Relaxed crystal structures

Fe2Co (P-3m1), relaxed in r2SCAN:
{"group": "P-3m1", "cell": {"a": 4.01, "c": 4.919}, "sites": [["Fe", "1a", 0, 0, 0], ["Fe", "1b", 0, 0, 0.5], ["Fe", "2d", "1/3", "2/3", 0.1673], ["Co", "2d", "1/3", "2/3", 0.6669]]}

Fe2Co (P-3m1), relaxed in r2SCAN:
{"group": "P-3m1", "cell": {"a": 4.008, "c": 2.471}, "sites": [["Co", "1a", 0, 0, 0], ["Fe", "2d", "1/3", "2/3", 0.3215]]}

Fe2Co (P-3m1), relaxed in r2SCAN:
{"group": "P-3m1", "cell": {"a": 4.011, "c": 7.411}, "sites": [["Co", "1a", 0, 0, 0], ["Co", "2d", "1/3", "2/3", 0.7793], ["Fe", "2d", "1/3", "2/3", 0.1103], ["Fe", "2c", 0, 0, 0.3299], ["Fe", "2d", "1/3", "2/3", 0.4483]]}

Fe2Co (P4/mmm), relaxed in r2SCAN:
{"group": "P4/mmm", "cell": {"a": 4.017, "c": 8.503}, "sites": [["Co", "1a", 0, 0, 0], ["Co", "1c", 0.5, 0.5, 0], ["Co", "2h", 0.5, 0.5, 0.3324], ["Fe", "2g", 0, 0, 0.3337], ["Fe", "4i", 0, 0.5, 0.1656], ["Fe", "2e", 0, 0.5, 0.5]]}

Fe2Co (C2/m), relaxed in r2SCAN:
{"group": "C2/m", "cell": {"a": 12.125, "b": 2.832, "c": 6.341, "beta": 108.26}, "sites": [["Co", "2a", 0, 0, 0], ["Co", "4i", 0.1101, 0, 0.6653], ["Fe", "4i", 0.2252, 0, 0.3331], ["Fe", "4i", 0.3358, 0, 0.0037], ["Fe", "4i", 0.4451, 0, 0.6672]]}
